Trigonal CaInO6I from first principles

This crystal was derived from RaAlO6I (P312; itself a constructed crystal) by replacing Al by In, then replacing Ra by Ca.

Structure relaxed by r2SCAN in our DFT code. Relaxed separately: the hybrid HSE06 (VASP) and PBEsol (our DFT code).

Computing times, on virtual CPUs of a shared AMD EPYC server
Method | k-points | One run
r2SCAN (our DFT code) | 5×5×4 | 28 s on 1 CPU
PBEsol (our DFT code) | 5×5×4 | 20 s on 1 CPU
r2SCAN+D3(BJ)-ATM (our DFT code) | 5×5×4 | 12 s on 1 CPU
B3LYP (our DFT code) | 3×3×3 | 56 s on 1 CPU
HSE06 (VASP) | 3×3×3 | not given
One run is the wall time to compute the 9-atom cell from scratch, at fixed geometry with those k-points, plus any analysis of its bands, orbitals and charges, which differs between methods. Semilocal runs correct the energies, forces and stresses of B3LYP (our DFT code) and HSE06 (VASP) for a coarse k-mesh, and a single run's time leaves them out.

Spin-orbit coupling is left out of the properties listed below, though the crystal holds I. The formation energy's elemental references include the I2 molecule. The HSE06 k-mesh is coarse, which can put its gap about 0.05 eV off.

Property | r2SCAN | HSE06 | PBEsol
Band gap (eV) | 2.94 | 4.24 | 2.21
Formation energy (eV/atom) | −1.536 | −1.429 | −1.462
Volume per atom (Å³) | 13.63 | 13.66 | 13.61
Mean static permittivity | 9.2 | n/a | 10.0
Bulk modulus (GPa) | n/a | n/a | 94
Harmonic-mean electron mass (m_e) | 0.475 | n/a | 0.465

In r2SCAN the gap is indirect; the valence edge is mainly O p.

At 0 K, r2SCAN finds no imaginary vibration at the zone centre.

The crystal is trigonal (P312). Its primitive cell in JSON:
{"lattice_angstrom": [[5.3565, 0.0, 0.0], [-2.6783, 4.6389, 0.0], [0.0, 0.0, 4.9372]], "species": ["O", "O", "O", "O", "O", "O", "In", "I", "Ca"], "fractional": [[0.3825, 0.0378, 0.7175], [0.9622, 0.3447, 0.7175], [0.6553, 0.6175, 0.7175], [0.9622, 0.6175, 0.2825], [0.6553, 0.0378, 0.2825], [0.3825, 0.3447, 0.2825], [0.3333, 0.6667, 0.5], [0.6667, 0.3333, 0.5], [0.0, 0.0, 0.0]]}

Ca has 6 O at 2.40 Å; In has 6 O at 2.16 Å; I has 6 O at 1.89 Å.